Relaxed point defects in MgSe (Pm-3n)

Each is one defect in a periodic cell, named by the atoms that it adds and removes. Nearby atoms may have rearranged, and its site needn't be the most stable one. Unless it was free, the lattice is the bulk crystal's, which may come from another functional.

One Se vacancy (Mg24Se23, charge -2), relaxed in r2SCAN:
47
Lattice="7.3007 -7.3007 -7.3007 7.3007 7.3007 -7.3007 7.3007 -7.3007 7.3007" pbc="T T T"
Se 14.545 -1.894 -10.899
Mg 12.785 0.019 -10.933
Se 10.925 0.186 -9.214
Mg 14.425 -3.724 -9.056
Mg 10.364 -1.941 -7.65
Mg 18.371 -5.412 -7.348
Se 12.505 -3.657 -7.306
Se 16.401 -3.653 -7.306
Mg 10.961 1.816 -7.282
Se 9.114 3.642 -7.305
Mg 10.356 -5.376 -6.969
Mg 7.851 -4.087 -5.702
Mg 14.425 -3.585 -5.556
Se 10.945 -0.105 -5.567
Se 18.316 -7.278 -5.536
Mg 7.301 3.622 -5.454
Se 10.926 -7.495 -5.397
Se 14.651 -9.043 -3.793
Se 7.358 -1.948 -3.787
Mg 12.785 -7.325 -3.679
Mg 16.435 -7.21 -3.732
Se 14.547 -5.414 -3.713
Se 14.585 -1.775 -3.672
Mg 9.127 -0.075 -3.739
Mg 12.791 0.105 -3.71
Mg 9.134 -7.401 -3.579
Mg 5.491 -0.113 -3.601
Se 7.286 1.768 -3.641
Se 7.354 -5.565 -3.511
Mg 14.604 -3.628 -1.858
Se 10.945 0.038 -1.876
Se 11.015 -7.328 -1.775
Mg 7.321 -3.645 -1.849
Se 3.643 0.091 -1.744
Mg 15.156 -10.533 -1.611
Se 12.972 -10.953 -0.005
Mg 11.07 -9.194 0.036
Mg 10.966 -5.506 0.036
Se 5.494 -3.653 -0.005
Se 9.156 -3.653 -0.003
Se 12.783 -3.652 -0.007
Mg 3.656 -1.827 -0.027
Mg 10.965 -1.8 -0.046
Mg 7.319 -3.659 1.842
Se 10.946 -7.345 1.866
Mg 9.127 -7.234 3.728
Se 7.359 -5.361 3.777

One Mg vacancy (Mg23Se24, charge -2), relaxed in r2SCAN:
47
Lattice="7.3007 -7.3007 -7.3007 7.3007 7.3007 -7.3007 7.3007 -7.3007 7.3007" pbc="T T T"
Mg 12.802 -0.003 -10.951
Se 14.505 -1.831 -10.947
Mg 14.561 -3.574 -9.176
Se 10.913 -0.002 -9.116
Mg 18.233 -5.47 -7.295
Se 9.129 -3.675 -7.285
Se 12.777 -3.628 -7.283
Se 16.43 -3.638 -7.319
Mg 10.931 -1.84 -7.309
Mg 10.932 1.837 -7.31
Se 9.13 3.671 -7.279
Mg 11 -5.527 -7.229
Se 11.066 -7.302 -5.496
Se 18.215 -7.307 -5.486
Mg 14.62 -3.662 -5.49
Se 10.956 -0.001 -5.475
Mg 7.262 -3.74 -5.427
Mg 7.263 3.731 -5.422
Se 14.634 -9.143 -3.654
Mg 12.745 -7.305 -3.651
Mg 16.423 -7.304 -3.651
Se 7.212 -5.483 -3.656
Se 7.313 -1.822 -3.654
Mg 5.478 -0.004 -3.653
Mg 9.113 -0.005 -3.652
Mg 12.777 -0.004 -3.651
Se 7.314 1.812 -3.652
Se 14.634 -5.466 -3.649
Se 14.597 -1.83 -3.646
Mg 7.264 -3.742 -1.882
Mg 14.619 -10.946 -1.811
Se 11.066 -7.307 -1.806
Mg 14.621 -3.663 -1.805
Se 3.639 -0.001 -1.84
Se 10.955 -0.009 -1.827
Mg 10.996 -9.082 -0.073
Mg 10.999 -5.533 -0.073
Se 12.775 -10.978 -0.016
Se 5.477 -3.674 0.009
Se 9.13 -3.68 -0.023
Se 12.777 -3.635 -0.012
Mg 10.932 -1.846 0.008
Mg 3.699 -1.776 0.071
Se 10.935 -7.307 1.84
Mg 7.32 -3.646 1.804
Se 7.296 -5.478 3.647
Mg 9.135 -7.304 3.652

One Mg vacancy (Mg23Se24, charge -1, atomic moments summing to 0.7 μB), relaxed in r2SCAN:
47
Lattice="7.3007 -7.3007 -7.3007 7.3007 7.3007 -7.3007 7.3007 -7.3007 7.3007" pbc="T T T"
Mg 12.795 -0.004 -10.951
Se 14.516 -1.823 -10.944
Mg 14.538 -3.579 -9.18
Se 10.92 -0.001 -9.115
Mg 18.23 -5.486 -7.302
Se 16.405 -3.663 -7.334
Se 9.105 -3.648 -7.27
Se 12.764 -3.632 -7.269
Mg 10.929 -1.823 -7.301
Mg 10.931 1.823 -7.301
Se 9.105 3.646 -7.26
Mg 10.944 -5.447 -7.217
Se 18.221 -7.308 -5.487
Mg 14.618 -3.649 -5.487
Se 10.969 0 -5.47
Se 11.048 -7.298 -5.441
Mg 7.238 -3.733 -5.423
Mg 7.238 3.725 -5.413
Se 14.654 -9.152 -3.655
Mg 12.862 -7.303 -3.651
Mg 16.446 -7.305 -3.651
Se 7.221 -5.49 -3.659
Se 7.324 -1.827 -3.654
Mg 5.534 -0.005 -3.651
Mg 9.13 -0.005 -3.651
Mg 12.79 -0.004 -3.651
Se 14.656 -5.457 -3.647
Se 14.628 -1.824 -3.647
Se 7.324 1.816 -3.648
Se 11.048 -7.311 -1.862
Mg 7.239 -3.736 -1.89
Mg 14.618 -10.96 -1.815
Mg 14.62 -3.648 -1.807
Se 3.684 -0.002 -1.791
Se 10.969 -0.009 -1.832
Mg 10.942 -9.163 -0.086
Mg 10.944 -5.455 -0.087
Se 12.764 -10.977 -0.032
Se 5.465 -3.668 0.023
Se 9.105 -3.656 -0.041
Se 12.766 -3.639 -0.025
Mg 10.93 -1.831 -0.001
Mg 3.642 -1.854 0.086
Se 10.985 -7.307 1.788
Mg 7.318 -3.661 1.805
Mg 9.15 -7.305 3.649
Se 7.329 -5.485 3.646

One interstitial Se atom (Mg24Se25, charge -2), relaxed in r2SCAN:
49
Lattice="7.3007 -7.3007 -7.3007 7.3007 7.3007 -7.3007 7.3007 -7.3007 7.3007" pbc="T T T"
Se 14.608 -1.838 -10.896
Mg 12.787 0.001 -10.927
Mg 14.608 -3.743 -9.135
Se 10.97 0.018 -9.085
Mg 10.855 -5.497 -7.279
Mg 18.371 -5.495 -7.285
Se 12.778 -3.72 -7.326
Se 16.439 -3.722 -7.326
Se 9.172 -3.571 -7.316
Se 9.149 3.614 -7.301
Mg 11.029 -1.789 -7.219
Mg 11.041 1.818 -7.218
Mg 7.303 -3.749 -5.584
Mg 14.609 -3.734 -5.51
Mg 7.305 3.728 -5.515
Se 10.949 -7.327 -5.43
Se 18.269 -7.321 -5.431
Se 11.158 0.016 -5.393
Se 7.298 -1.823 -3.828
Mg 5.454 -0.002 -3.82
Mg 9.14 -0.002 -3.821
Se 7.299 1.826 -3.771
Se 14.596 -1.922 -3.745
Mg 12.817 -7.389 -3.597
Mg 16.399 -7.388 -3.599
Mg 9.126 -7.299 -3.628
Se 7.306 -5.466 -3.636
Se 14.608 -5.526 -3.621
Se 14.609 -9.221 -3.531
Mg 13.02 0.055 -3.051
Mg 7.305 -3.547 -1.908
Se 10.942 -7.276 -1.787
Mg 14.602 -3.596 -1.842
Se 3.871 0.031 -1.812
Se 10.717 0.033 -1.813
Mg 14.601 -11.691 -1.736
Se 5.471 -3.544 -0.105
Se 9.14 -3.539 -0.106
Se 12.738 -10.856 -0.017
Se 12.76 -3.683 0.002
Mg 3.589 -1.777 -0.03
Mg 11.024 -1.769 -0.031
Mg 10.877 -9.081 0.083
Mg 10.867 -5.48 0.084
Mg 7.307 -3.467 1.721
Se 10.741 -7.28 1.91
Se 7.301 -5.468 3.199
Mg 8.863 -7.249 4.264
Se 7.284 -6.893 6.438

Se in place of one Mg atom (Mg23Se25, charge -2), relaxed in r2SCAN:
48
Lattice="7.3007 -7.3007 -7.3007 7.3007 7.3007 -7.3007 7.3007 -7.3007 7.3007" pbc="T T T"
Mg 12.877 -0.004 -10.954
Se 14.533 -1.857 -10.79
Se 11.074 0.099 -9.068
Mg 14.433 -3.6 -9.017
Se 9.039 -3.489 -7.36
Mg 18.13 -5.549 -7.277
Mg 10.889 -1.722 -7.272
Mg 10.877 1.92 -7.261
Mg 10.821 -5.413 -7.226
Se 16.346 -3.692 -7.21
Se 12.671 -3.544 -7.113
Se 9.062 3.729 -7.07
Se 12.474 -7.262 -5.923
Se 18.285 -7.381 -5.474
Mg 7.196 -3.713 -5.52
Se 10.091 -7.037 -5.39
Mg 14.55 -3.705 -5.351
Se 10.75 0.087 -5.431
Mg 7.162 3.707 -5.266
Se 7.295 -5.491 -3.778
Se 14.878 -9.202 -3.667
Se 7.107 -1.835 -3.716
Mg 16.589 -7.307 -3.573
Mg 5.265 -0.023 -3.611
Mg 8.908 -0.018 -3.613
Mg 12.585 -0.013 -3.627
Mg 13.1 -7.323 -3.458
Se 14.412 -1.837 -3.534
Se 7.101 1.79 -3.503
Se 14.868 -5.418 -3.424
Mg 7.178 -3.763 -1.96
Mg 14.561 -10.987 -1.87
Se 11.237 -7.411 -1.831
Se 10.76 -0.092 -1.8
Se 3.413 0.068 -1.822
Mg 14.605 -3.602 -1.631
Se 12.696 -11.094 -0.094
Mg 10.949 -9.171 -0.068
Mg 10.951 -5.615 -0.098
Se 9.056 -3.784 -0.113
Se 5.384 -3.587 -0.078
Mg 10.84 -1.931 0.029
Se 12.705 -3.7 0.105
Mg 3.537 -1.642 0.166
Mg 7.239 -3.629 1.714
Se 10.753 -7.372 1.822
Mg 8.937 -7.301 3.645
Se 7.094 -5.478 3.556

Se in place of one Mg atom (Mg23Se25, charge -4), loosely relaxed in r2SCAN:
48
Lattice="7.3007 -7.3007 -7.3007 7.3007 7.3007 -7.3007 7.3007 -7.3007 7.3007" pbc="T T T"
Se 14.463 -1.859 -11.128
Mg 12.654 -0.154 -10.961
Mg 14.521 -3.655 -9.378
Se 10.799 -0.294 -9.097
Se 16.436 -3.544 -7.569
Se 12.772 -3.826 -7.422
Mg 10.956 1.668 -7.382
Se 9.11 3.485 -7.435
Mg 18.247 -5.379 -7.252
Se 9.105 -3.935 -7.228
Mg 10.869 -2.08 -7.225
Mg 10.99 -5.726 -7.067
Mg 14.665 -3.698 -5.699
Mg 7.174 3.671 -5.627
Se 18.135 -7.345 -5.545
Se 10.87 -0.143 -5.51
Se 11.019 -7.578 -5.364
Mg 7.871 -3.901 -4.921
Se 14.716 -5.54 -3.887
Se 7.208 1.755 -3.86
Se 14.489 -1.93 -3.82
Mg 16.396 -7.457 -3.693
Mg 12.848 -7.399 -3.689
Mg 5.257 -0.073 -3.726
Mg 8.999 -0.143 -3.674
Se 14.641 -9.305 -3.564
Mg 12.625 -0.157 -3.627
Se 7.112 -1.79 -3.483
Se 6.383 -5.243 -3.396
Se 10.131 -3.754 -3.352
Mg 14.609 -3.751 -2.006
Mg 7.8 -3.766 -1.886
Se 10.807 0.168 -1.843
Se 3.57 -0.122 -1.723
Mg 14.482 -11.049 -1.639
Se 12.03 -7.223 -1.372
Mg 10.955 -4.964 -1.27
Se 12.797 -3.347 -0.281
Mg 10.779 -1.791 -0.155
Mg 11.137 -9.09 0.068
Se 5.5 -3.883 0.137
Mg 3.758 -2.008 0.097
Se 12.832 -11.015 0.283
Se 9.177 -3.755 0.313
Se 10.675 -7.407 1.889
Mg 7.244 -3.862 1.969
Mg 9.042 -7.451 3.749
Se 7.158 -5.636 3.866

Se in place of one Mg atom (Mg23Se25, charge +1, atomic moments summing to 0.6 μB), loosely relaxed in r2SCAN:
48
Lattice="7.3007 -7.3007 -7.3007 7.3007 7.3007 -7.3007 7.3007 -7.3007 7.3007" pbc="T T T"
Se 14.373 -1.864 -10.966
Mg 12.517 0.001 -10.952
Se 10.829 0.001 -9.102
Mg 14.633 -3.74 -9.037
Mg 10.99 -5.472 -7.32
Mg 18.259 -5.473 -7.334
Se 9.154 -3.668 -7.347
Se 12.788 -3.628 -7.296
Se 16.452 -3.643 -7.283
Mg 10.949 -1.826 -7.292
Mg 10.95 1.83 -7.293
Se 9.154 3.67 -7.346
Mg 7.333 -3.559 -5.599
Mg 7.334 3.558 -5.597
Se 11.043 -7.297 -5.513
Se 18.148 -7.3 -5.52
Mg 14.61 -3.634 -5.469
Se 10.974 0.003 -5.484
Se 14.589 -9.144 -3.665
Mg 12.809 -7.299 -3.672
Mg 16.353 -7.3 -3.669
Se 14.59 -5.456 -3.665
Se 7.077 -5.437 -3.665
Se 7.328 -1.856 -3.667
Se 14.635 -1.809 -3.665
Mg 5.502 0.001 -3.666
Mg 9.173 -0.001 -3.663
Mg 12.807 0.001 -3.664
Se 7.33 1.855 -3.666
Se 8.652 -7.303 -3.578
Mg 14.618 -10.968 -1.863
Mg 14.616 -3.633 -1.861
Se 11.049 -7.301 -1.818
Se 3.708 0.001 -1.838
Se 10.976 -0.003 -1.841
Mg 7.332 -3.559 -1.736
Se 12.788 -10.959 -0.041
Mg 10.977 -9.129 -0.005
Mg 10.979 -5.473 -0.005
Se 5.487 -3.666 0.005
Se 9.151 -3.661 0.018
Se 12.788 -3.642 -0.037
Mg 3.687 -1.824 -0.017
Mg 10.958 -1.829 -0.03
Se 11.005 -7.301 1.809
Mg 7.31 -3.665 1.832
Mg 9.163 -7.301 3.637
Se 7.336 -5.49 3.634

Se in place of one Mg atom (Mg23Se25, charge -1, atomic moments summing to 0.6 μB), loosely relaxed in r2SCAN:
48
Lattice="7.3007 -7.3007 -7.3007 7.3007 7.3007 -7.3007 7.3007 -7.3007 7.3007" pbc="T T T"
Mg 12.924 -0.042 -10.996
Se 14.608 -1.858 -10.807
Se 11.144 0.096 -9.106
Mg 14.466 -3.631 -9.018
Se 9.04 -3.409 -7.385
Mg 18.148 -5.539 -7.303
Mg 10.977 -1.736 -7.299
Mg 10.928 1.895 -7.279
Se 16.348 -3.692 -7.204
Mg 10.68 -5.421 -7.134
Se 12.662 -3.666 -7.136
Se 9.13 3.74 -7.111
Se 11.92 -7.341 -5.653
Mg 7.191 -3.571 -5.593
Se 18.339 -7.365 -5.488
Se 10.776 0.07 -5.459
Mg 14.54 -3.718 -5.367
Mg 7.22 3.699 -5.299
Se 9.55 -6.828 -5.114
Se 7.374 -5.457 -3.893
Se 14.844 -9.174 -3.705
Se 7.106 -1.831 -3.671
Mg 16.613 -7.309 -3.597
Se 14.417 -1.851 -3.564
Mg 8.933 -0.013 -3.635
Mg 12.595 -0.015 -3.635
Se 14.823 -5.465 -3.458
Mg 5.266 0.009 -3.538
Se 7.121 1.796 -3.526
Mg 13.056 -7.356 -3.339
Mg 7.356 -3.747 -1.953
Mg 14.566 -10.969 -1.902
Se 11.092 -7.363 -1.826
Se 10.77 -0.09 -1.814
Se 3.348 0.09 -1.755
Mg 14.638 -3.616 -1.676
Se 12.693 -11.051 -0.132
Mg 10.91 -9.158 -0.06
Se 9.132 -3.777 -0.068
Se 5.494 -3.644 -0.144
Mg 11.001 -5.611 -0.022
Mg 10.92 -1.917 0.015
Mg 3.688 -1.796 -0.035
Se 12.771 -3.709 0.09
Mg 7.287 -3.655 1.726
Se 10.812 -7.394 1.874
Mg 8.932 -7.32 3.63
Se 7.113 -5.484 3.557

Se in place of one Mg atom (Mg23Se25, charge -3, atomic moments summing to 0.6 μB), relaxed in r2SCAN:
48
Lattice="7.3007 -7.3007 -7.3007 7.3007 7.3007 -7.3007 7.3007 -7.3007 7.3007" pbc="T T T"
Se 14.481 -1.894 -11.179
Mg 12.67 -0.223 -10.969
Mg 14.544 -3.644 -9.39
Se 10.828 -0.246 -9.124
Se 16.494 -3.474 -7.598
Se 12.804 -3.833 -7.432
Mg 10.959 1.673 -7.373
Se 9.104 3.472 -7.446
Mg 18.219 -5.387 -7.296
Mg 10.933 -2.048 -7.289
Mg 10.984 -5.727 -7.157
Se 9.138 -3.863 -7.226
Mg 14.715 -3.649 -5.719
Mg 7.144 3.649 -5.682
Se 18.171 -7.253 -5.507
Se 10.927 -0.162 -5.501
Se 10.975 -7.556 -5.423
Mg 7.643 -3.862 -5.075
Se 14.706 -5.512 -3.949
Se 7.2 1.766 -3.88
Se 14.548 -1.89 -3.818
Mg 5.288 -0.029 -3.814
Mg 12.8 -7.353 -3.734
Mg 16.374 -7.431 -3.697
Mg 9 -0.073 -3.731
Se 14.606 -9.257 -3.567
Mg 12.67 -0.125 -3.598
Se 7.158 -1.809 -3.543
Se 6.747 -5.464 -3.344
Se 9.756 -4.502 -3.152
Mg 14.61 -3.773 -2.03
Se 3.601 -0.139 -1.824
Se 10.782 0.081 -1.847
Mg 7.643 -3.69 -1.726
Mg 14.483 -10.952 -1.608
Se 12.289 -7.28 -1.322
Mg 10.856 -5.266 -0.794
Se 12.742 -3.427 -0.333
Mg 3.703 -1.982 0.045
Mg 10.845 -1.761 -0.02
Mg 11.189 -9.037 0.083
Se 5.507 -3.839 0.052
Se 12.832 -11.045 0.362
Se 9.153 -3.61 0.419
Se 10.653 -7.176 1.783
Mg 7.188 -3.795 1.991
Mg 9.033 -7.325 3.696
Se 7.119 -5.557 3.899

Mg in place of one Se atom (Mg25Se23, charge -2, atomic moments summing to 0.4 μB), relaxed in r2SCAN:
48
Lattice="7.3007 -7.3007 -7.3007 7.3007 7.3007 -7.3007 7.3007 -7.3007 7.3007" pbc="T T T"
Se 14.589 -1.798 -10.885
Mg 12.79 0.074 -10.941
Mg 14.489 -3.642 -9.051
Se 10.948 0.019 -9.114
Mg 18.453 -5.414 -7.299
Mg 10.339 -5.268 -7.298
Se 12.576 -3.66 -7.296
Se 16.465 -3.661 -7.297
Mg 10.441 -1.987 -7.302
Mg 10.976 1.838 -7.307
Se 9.148 3.693 -7.301
Mg 7.405 -6.491 -7.206
Mg 7.968 -3.558 -5.658
Se 10.97 -7.254 -5.473
Se 18.249 -7.24 -5.465
Mg 14.489 -3.652 -5.54
Se 10.941 0.03 -5.492
Mg 7.318 3.736 -5.465
Mg 9.137 -7.274 -3.676
Mg 12.795 -7.309 -3.662
Se 7.348 -5.42 -3.667
Se 7.356 -1.788 -3.663
Se 14.596 -1.804 -3.712
Mg 9.14 0.056 -3.66
Mg 12.802 0.075 -3.688
Se 14.645 -9.107 -3.627
Mg 16.426 -7.262 -3.624
Se 14.586 -5.43 -3.641
Mg 5.501 0.006 -3.627
Se 7.295 1.883 -3.648
Se 10.965 -7.318 -1.818
Mg 7.332 -3.598 -1.848
Mg 14.615 -3.572 -1.831
Se 3.659 0.053 -1.831
Se 10.986 0.063 -1.838
Mg 15.247 -10.908 -1.654
Se 13.047 -10.911 0.003
Mg 11.09 -9.172 0
Mg 10.948 -5.482 -0.002
Se 12.789 -3.66 0.004
Se 5.493 -3.598 -0.014
Se 9.171 -3.588 -0.01
Mg 11.041 -1.751 -0.002
Mg 3.653 -1.742 -0.005
Se 10.987 -7.317 1.815
Mg 7.329 -3.589 1.825
Se 7.355 -5.422 3.622
Mg 9.141 -7.274 3.658

Mg in place of one Se atom (Mg25Se23, charge -4), relaxed in r2SCAN:
48
Lattice="7.3007 -7.3007 -7.3007 7.3007 7.3007 -7.3007 7.3007 -7.3007 7.3007" pbc="T T T"
Se 14.601 -1.886 -10.975
Mg 12.791 -0.007 -10.926
Se 10.999 -0.011 -9.121
Mg 14.547 -3.648 -9.028
Mg 18.455 -5.437 -7.296
Mg 10.371 -5.294 -7.306
Se 12.654 -3.649 -7.292
Se 16.573 -3.603 -7.295
Mg 10.206 -2.136 -7.319
Mg 10.961 1.744 -7.294
Se 9.146 3.599 -7.283
Mg 8.182 -3.754 -5.655
Mg 14.549 -3.66 -5.557
Se 11 -7.373 -5.49
Se 18.257 -7.32 -5.479
Se 10.944 -0.015 -5.471
Mg 7.318 3.536 -5.449
Se 14.62 -9.187 -3.745
Mg 9.117 -7.301 -3.749
Se 7.3 -5.512 -3.652
Se 14.63 -5.515 -3.709
Mg 9.113 -0.082 -3.691
Mg 12.763 -0.014 -3.689
Mg 12.795 -7.391 -3.622
Mg 16.439 -7.4 -3.573
Se 7.304 -1.88 -3.568
Se 14.568 -1.896 -3.612
Mg 5.466 -0.096 -3.644
Se 7.295 1.788 -3.565
Se 10.88 -7.351 -1.872
Mg 14.622 -3.769 -1.823
Mg 7.328 -3.734 -1.832
Se 3.641 -0.103 -1.815
Se 10.951 -0.017 -1.81
Mg 15.52 -11.083 -1.692
Mg 14.619 -8.388 -0.062
Se 13.168 -11.116 -0.022
Mg 11.436 -9.13 -0.011
Mg 11.106 -5.613 -0.003
Se 9.194 -3.77 -0.018
Se 5.493 -3.72 -0.01
Se 12.793 -3.638 0.014
Mg 3.694 -1.859 0.011
Mg 10.927 -1.842 0.004
Mg 7.336 -3.724 1.801
Se 10.896 -7.359 1.862
Se 7.286 -5.53 3.594
Mg 9.093 -7.326 3.711

Mg in place of one Se atom (Mg25Se23, charge +3, atomic moments summing to 0.3 μB), relaxed in r2SCAN:
48
Lattice="7.3007 -7.3007 -7.3007 7.3007 7.3007 -7.3007 7.3007 -7.3007 7.3007" pbc="T T T"
Se 14.655 -1.748 -11.105
Mg 12.742 0.062 -10.959
Mg 14.634 -3.561 -9.159
Se 10.888 0.209 -9.16
Mg 18.235 -5.505 -7.367
Mg 11.396 -5.619 -7.339
Se 16.428 -3.632 -7.33
Se 12.672 -3.465 -7.32
Mg 10.877 2.062 -7.347
Se 9.078 4.025 -7.276
Mg 11.425 -1.282 -7.248
Mg 8.161 -8.117 -6.39
Se 18.285 -7.251 -5.494
Se 10.735 -7.229 -5.497
Mg 14.636 -3.539 -5.472
Se 10.949 0.342 -5.439
Mg 7.271 3.472 -5.441
Mg 6.828 -3.695 -5.215
Se 14.559 -9.011 -3.891
Mg 16.403 -7.193 -3.751
Mg 5.484 0.042 -3.759
Mg 12.768 -7.198 -3.717
Se 14.57 -5.382 -3.696
Se 7.309 -1.774 -3.724
Se 14.567 -1.739 -3.658
Mg 9.154 0.037 -3.609
Mg 12.788 0.11 -3.624
Se 7.302 -5.467 -3.539
Se 7.309 1.834 -3.541
Mg 9.16 -7.21 -3.37
Mg 14.079 -10.808 -2.246
Mg 14.519 -3.561 -1.855
Se 3.757 0.045 -1.86
Se 11.103 -7.33 -1.8
Mg 7.368 -3.529 -1.833
Se 10.976 -0.049 -1.831
Se 12.866 -10.948 -0.061
Se 5.526 -3.624 -0.062
Se 9.199 -3.62 -0.081
Mg 3.883 -1.756 -0.061
Mg 10.949 -9.118 0.035
Mg 10.954 -5.484 0.014
Se 12.81 -3.72 0.049
Mg 11.033 -1.829 0.029
Mg 7.393 -3.648 1.702
Se 10.885 -7.308 1.83
Se 7.343 -5.41 3.58
Mg 9.119 -7.275 3.682

Mg in place of one Se atom (Mg25Se23, charge -1, atomic moments summing to 0.2 μB), relaxed in r2SCAN:
48
Lattice="7.3007 -7.3007 -7.3007 7.3007 7.3007 -7.3007 7.3007 -7.3007 7.3007" pbc="T T T"
Mg 12.81 0.119 -10.963
Se 14.592 -1.75 -10.894
Mg 14.458 -3.595 -9.066
Se 10.983 -0.021 -9.077
Mg 10.457 -5.388 -7.433
Mg 18.345 -5.407 -7.268
Se 12.521 -3.655 -7.301
Se 16.4 -3.641 -7.301
Mg 10.997 1.866 -7.317
Se 9.158 3.696 -7.315
Mg 7.454 -6.704 -7.157
Mg 10.548 -1.865 -7.137
Mg 7.785 -3.351 -5.702
Se 10.984 -7.223 -5.511
Mg 14.459 -3.685 -5.535
Mg 7.328 3.763 -5.474
Se 18.236 -7.236 -5.444
Se 10.971 0.13 -5.437
Se 7.402 -5.343 -3.819
Mg 9.15 -7.251 -3.704
Se 14.59 -5.472 -3.652
Se 14.583 -1.832 -3.72
Mg 5.524 0.032 -3.672
Mg 12.812 -7.346 -3.646
Mg 16.44 -7.286 -3.577
Se 7.398 -1.734 -3.639
Mg 9.164 0.135 -3.61
Mg 12.826 0.066 -3.648
Se 7.288 1.923 -3.64
Se 14.683 -9.174 -3.503
Mg 7.359 -3.595 -1.869
Se 3.683 -0.018 -1.882
Se 10.95 -7.306 -1.846
Mg 14.62 -3.604 -1.842
Se 11.018 0.069 -1.798
Mg 15.008 -11.127 -1.621
Se 12.936 -10.905 0.021
Mg 11.009 -9.143 -0.028
Mg 10.962 -5.468 -0.021
Se 5.531 -3.595 -0.013
Se 9.172 -3.593 -0.009
Se 12.801 -3.648 -0.003
Mg 3.677 -1.766 -0.013
Mg 11.032 -1.763 0.02
Se 11.004 -7.306 1.786
Mg 7.356 -3.588 1.848
Mg 9.162 -7.346 3.61
Se 7.401 -5.465 3.612

Mg in place of one Se atom (Mg25Se23, charge -3, atomic moments summing to 0.2 μB), relaxed in r2SCAN:
48
Lattice="7.3007 -7.3007 -7.3007 7.3007 7.3007 -7.3007 7.3007 -7.3007 7.3007" pbc="T T T"
Se 14.585 -1.914 -10.974
Mg 12.807 -0.018 -10.956
Se 10.997 0.001 -9.156
Mg 14.506 -3.67 -9.036
Mg 10.264 -2.048 -7.396
Mg 18.407 -5.434 -7.317
Se 12.586 -3.666 -7.3
Se 16.516 -3.611 -7.3
Mg 10.974 1.739 -7.298
Se 9.158 3.588 -7.3
Mg 10.391 -5.394 -7.21
Mg 8.048 -3.91 -5.737
Mg 14.505 -3.649 -5.564
Se 18.272 -7.302 -5.501
Se 10.979 -0.064 -5.491
Mg 7.323 3.514 -5.466
Se 11.027 -7.445 -5.449
Se 14.68 -9.191 -3.666
Mg 9.128 -7.37 -3.722
Se 7.342 -5.537 -3.65
Se 14.601 -5.506 -3.73
Se 7.372 -1.933 -3.694
Mg 5.512 -0.124 -3.67
Mg 9.136 -0.07 -3.71
Mg 12.798 0 -3.674
Mg 12.821 -7.413 -3.581
Mg 16.448 -7.333 -3.623
Se 14.585 -1.887 -3.63
Se 7.305 1.77 -3.565
Se 10.898 -7.341 -1.843
Mg 14.624 -3.766 -1.835
Mg 7.355 -3.722 -1.848
Se 3.688 -0.068 -1.801
Se 10.957 0 -1.832
Mg 15.363 -10.993 -1.605
Se 13.094 -11.053 -0.013
Mg 11.3 -9.136 0.004
Mg 14.614 -8.211 -0.019
Mg 11.093 -5.582 0.016
Se 5.522 -3.725 -0.003
Se 9.193 -3.74 0.002
Se 12.799 -3.632 0.001
Mg 3.704 -1.875 -0.003
Mg 10.944 -1.83 -0.012
Mg 7.351 -3.72 1.842
Se 10.911 -7.358 1.87
Mg 9.123 -7.342 3.73
Se 7.343 -5.5 3.689
